Relaxed point defects in Zr5CeN8 (Pmn21)

Each is one defect in a periodic cell, named by the atoms that it adds and removes. Nearby atoms may have rearranged, and its site needn't be the most stable one. Unless it was free, the lattice is the bulk crystal's, which may come from another functional.

One N vacancy (Ce8N63Zr40, net moment 1.1 μB), relaxed in r2SCAN:
111
Lattice="6.6073 9.9883 0 0 -19.9766 0 -13.2146 -9.9883 -11.0124" pbc="T T T"
N -6.607 -3.982 -10.883
N -11.543 -26.383 -10.799
N -9.902 -23.931 -10.824
N -11.65 -16.44 -10.822
N -8.279 -16.395 -10.799
N -9.92 -13.942 -10.824
N -6.607 -13.941 -10.806
N -8.171 -6.452 -10.822
Ce -11.638 -18.596 -9.967
Ce -8.28 -18.552 -9.968
Ce -11.542 -8.564 -9.968
Ce -8.183 -8.608 -9.967
Zr -9.91 -21.806 -9.59
Zr -9.912 -11.818 -9.59
Zr -6.607 -11.841 -9.598
Zr -6.607 -1.808 -9.591
Zr -8.257 -14.805 -9.41
Zr -4.957 -14.805 -9.41
Zr -8.267 -4.807 -9.446
Zr -4.948 -4.807 -9.446
N -8.248 -22.691 -8.635
N -9.918 -19.933 -8.574
N -6.607 -19.945 -8.556
N -8.269 -12.688 -8.605
N -4.945 -12.688 -8.605
N -9.904 -9.945 -8.574
N -4.967 -2.715 -8.635
N -6.607 -9.996 -8.524
N -8.261 -17.55 -7.86
N -4.954 -17.55 -7.86
N -6.607 -14.922 -7.912
N -3.296 -14.928 -7.92
N -8.267 -7.586 -7.873
N -4.947 -7.586 -7.873
N -6.607 -4.948 -7.943
N -3.312 -4.94 -7.92
Zr -8.265 -19.686 -7.034
Zr -4.95 -19.686 -7.034
Zr -8.26 -9.733 -7.044
Zr -4.955 -9.733 -7.044
Zr -6.607 -6.774 -6.86
Zr -6.607 -16.759 -6.838
Zr -3.289 -16.754 -6.831
Zr -3.318 -6.766 -6.831
Zr -4.95 -13.572 -6.602
Zr -1.652 -13.599 -6.615
Zr -4.956 -3.611 -6.615
Zr -1.657 -3.583 -6.602
N -4.948 -21.487 -6.01
N -4.948 -11.496 -5.962
N -1.659 -11.499 -6.01
N -1.659 -1.508 -5.962
N -3.309 -18.903 -5.653
N -6.607 -8.923 -5.662
N -3.299 -8.914 -5.653
N -6.607 -18.896 -5.639
N -4.982 -16.052 -5.275
N -1.651 -16.053 -5.315
N -3.299 -13.579 -5.286
N 0 -13.584 -5.295
N -4.957 -6.065 -5.315
N -1.625 -6.064 -5.275
N -3.308 -3.591 -5.286
N 0 -3.562 -5.289
Ce -3.283 -11.407 -4.471
Ce 0 -11.414 -4.515
Ce -3.325 -1.419 -4.471
Ce 0 -1.407 -4.464
Zr -1.658 -18.137 -4.085
Zr 1.658 1.84 -4.085
Zr 0 -15.213 -3.956
Zr -1.636 -8.133 -4.022
Zr 1.636 -8.133 -4.022
Zr 0 -5.184 -4.007
Zr -3.302 -15.163 -3.905
Zr -3.305 -5.175 -3.905
N -3.3 -17.275 -3.083
N -3.308 -7.286 -3.083
N 0 2.678 -3.093
N -1.658 -9.999 -3.026
N 1.658 -9.999 -3.026
N -1.656 -0.012 -3.048
N 1.656 -0.012 -3.048
N 0 -7.33 -2.931
N -1.641 -15.031 -2.429
N 1.641 -15.031 -2.429
N -1.643 -4.994 -2.429
N 1.643 -4.994 -2.429
N 0 -2.357 -2.351
N 3.274 -12.38 -2.345
N 0 -12.35 -2.299
N 3.333 -2.392 -2.345
Zr 0 -10.405 -1.612
Zr 0 -0.224 -1.562
Zr 3.284 -10.24 -1.548
Zr 3.324 -0.252 -1.548
Zr 1.669 -13.255 -1.307
Zr 4.938 -3.267 -1.307
Zr 1.664 -3.152 -1.339
Zr 4.943 6.836 -1.339
Zr 0 -16.377 -1.088
Zr 3.266 -6.407 -1.075
Zr 0 -6.038 -1.125
Zr 3.341 3.581 -1.075
N 0 -18.453 -0.439
N 3.251 -8.48 -0.433
N 3.357 1.508 -0.433
N 4.954 -11.055 -0.15
N 1.639 -11.035 -0.127
N 1.654 -1.067 -0.15
N 4.968 -1.047 -0.127
